Relaxed point defects in HfZnPt (Pnma)

Each is one defect in a periodic cell, named by the atoms that it adds and removes. Nearby atoms may have rearranged, and its site needn't be the most stable one. Unless it was free, the lattice is the bulk crystal's, which may come from another functional.

One Zn vacancy (Hf16Pt16Zn15), relaxed in r2SCAN:
47
Lattice="-6.4234 0 7.5434 -6.4234 0 -7.5434 6.4234 -8.481 0" pbc="T T T"
Pt -1.381 -7.421 -6.741
Hf -3.318 -5.37 -6.14
Hf -6.591 -1.128 -5.233
Pt 1.362 -7.421 -4.823
Pt -4.894 -3.225 -4.6
Zn -2.253 -7.421 -4.29
Zn -2.332 -3.185 -4.225
Zn -4.194 -1.025 -3.367
Zn -4.146 -5.341 -3.281
Pt -1.552 -5.31 -2.952
Pt -7.975 -1.051 -2.952
Hf 0.15 -7.421 -2.451
Hf -6.353 -3.166 -2.391
Hf 0.07 -3.195 -2.391
Hf -3.091 -7.421 -1.398
Hf -3.156 -3.276 -1.393
Hf 3.424 -7.421 -1.336
Pt 1.73 -5.306 -0.868
Pt -4.694 -1.055 -0.868
Pt -4.844 -5.376 -0.776
Pt -11.267 -0.985 -0.776
Zn -0.877 -5.329 -0.48
Zn -7.411 -5.218 -0.474
Zn -0.988 -1.142 -0.474
Zn -7.3 -1.031 -0.48
Zn 0.921 -7.421 0.438
Zn 0.88 -3.22 0.455
Zn -5.544 -3.141 0.455
Pt -1.733 -3.243 0.842
Pt -8.156 -3.118 0.842
Pt -1.67 -7.421 0.852
Hf -3.379 -5.341 1.405
Hf -9.803 -1.02 1.405
Hf -3.318 -0.99 1.403
Hf -6.591 -5.232 2.31
Hf -0.167 -5.341 2.396
Hf -6.591 -1.02 2.396
Pt 1.524 -7.421 2.942
Pt -4.894 -3.136 2.944
Zn -2.437 -7.421 3.31
Zn -2.332 -3.176 3.319
Zn -4.194 -5.336 4.177
Zn -4.146 -1.019 4.262
Pt -1.622 -5.317 4.613
Pt -8.046 -1.044 4.613
Hf 0.109 -7.421 5.242
Hf -3.156 -3.085 6.15
